Relaxed structures: W2Fe3P

In W2Fe3P, one P atom in 6 was replaced by S or Te. All runs used one cell of 36 atoms, in which the atoms and the lattice relaxed.

S substituting for P in W2Fe3P (P63/mmc), 1 in 6, spin-polarized, relaxed in PBEsol:
{"group": "R-3", "cell": {"a": 8.188, "c": 21.669}, "sites": [["Fe", "18f", 0.0001, 0.8315, 0.9188], ["Fe", "18f", 0.0005, 0.8309, 0.5832], ["Fe", "18f", 0.0006, 0.1691, 0.7505], ["P", "3b", 0, 0, 0.5], ["P", "6c", 0, 0, 0.1655], ["P", "6c", 0, 0, 0.3334], ["S", "3a", 0, 0, 0], ["W", "18f", 0.0002, 0.6629, 0.0214], ["W", "18f", 0.0005, 0.6679, 0.1461]]}

Te substituting for P in W2Fe3P (P63/mmc), 1 in 6, spin-polarized, relaxed in PBEsol:
{"group": "R-3", "cell": {"a": 8.216, "c": 22.045}, "sites": [["Fe", "18f", 0.001, 0.8325, 0.2502], ["Fe", "18f", 0.001, 0.8257, 0.9101], ["Fe", "18f", 0.0021, 0.1697, 0.4169], ["P", "3b", 0, 0, 0.5], ["P", "6c", 0, 0, 0.1677], ["P", "6c", 0, 0, 0.334], ["Te", "3a", 0, 0, 0], ["W", "18f", 0.0003, 0.3395, 0.9792], ["W", "18f", 0.0003, 0.3354, 0.1892]]}
